Relaxed crystal structures

LiAgO2 (Cmme), relaxed in r2SCAN+rVV10:
{"group": "Cmme", "cell": {"a": 5.801, "b": 10.19, "c": 2.986}, "sites": [["Li", "4a", 0.25, 0, 0], ["Ag", "4g", 0, 0.25, 0.2895], ["O", "8m", 0, 0.1182, 0.789]]}

LiCuO2 (Cmme), relaxed in r2SCAN+rVV10:
{"group": "Cmme", "cell": {"a": 5.731, "b": 9.821, "c": 2.707}, "sites": [["Li", "4a", 0.25, 0, 0], ["Cu", "4g", 0, 0.25, 0.2713], ["O", "8m", 0, 0.1257, 0.7711]]}
